Relaxed crystal structures

TaSF3 (Immm), relaxed in r2SCAN+rVV10:
{"group": "Immm", "cell": {"a": 6.755, "b": 8.151, "c": 6.625}, "sites": [["Ta", "4i", 0, 0, 0.2428], ["S", "4g", 0, 0.2072, 0], ["F", "4h", 0, 0.1533, 0.5], ["F", "8m", 0.2731, 0, 0.2914]]}

NbOF3 (Cmcm), relaxed in r2SCAN:
{"group": "Cmcm", "cell": {"a": 8.467, "b": 5.591, "c": 5.623}, "sites": [["Nb", "4c", 0, 0.2236, 0.25], ["O", "4a", 0, 0, 0], ["F", "4b", 0, 0.5, 0], ["F", "8g", 0.2162, 0.2905, 0.25]]}

NbOF3 (I4), relaxed in r2SCAN:
{"group": "I4", "cell": {"a": 12.058, "c": 3.87}, "sites": [["Nb", "8c", 0.0549, 0.236, 0.052], ["O", "8c", 0.0505, 0.218, 0.5107], ["F", "8c", 0.1353, 0.0838, 0.0035], ["F", "8c", 0.1909, 0.3054, 0.0077], ["F", "8c", 0.9673, 0.3608, 0.0084]]}

NbOF3 (C2), relaxed in r2SCAN+rVV10:
{"group": "C2", "cell": {"a": 9.241, "b": 3.866, "c": 8.389, "beta": 117.23}, "sites": [["Nb", "4c", 0.1451, 0.05, 0.218], ["O", "4c", 0.1302, 0.5095, 0.1926], ["F", "4c", 0.1034, 0.0053, 0.9497], ["F", "4c", 0.3654, 0.0008, 0.2926], ["F", "4c", 0.1237, 0.0011, 0.4256]]}

TaOF3 (P-1), relaxed in r2SCAN+rVV10:
{"group": "P-1", "cell": {"a": 6.549, "b": 5.068, "c": 8.186, "alpha": 87.53, "beta": 80.44, "gamma": 97.44}, "sites": [["Ta", "2i", 0.222, 0.2519, 0.1858], ["Ta", "2i", 0.2909, 0.0229, 0.7481], ["O", "2i", 0.2214, 0.1301, 0.968], ["O", "2i", 0.4681, 0.1221, 0.2189], ["F", "2i", 0.0196, 0.9129, 0.2685], ["F", "2i", 0.9124, 0.3217, 0.1684], ["F", "2i", 0.3218, 0.6007, 0.1028], ["F", "2i", 0.3951, 0.3643, 0.6609], ["F", "2i", 0.1473, 0.3591, 0.4004], ["F", "2i", 0.2792, 0.8892, 0.5382]]}
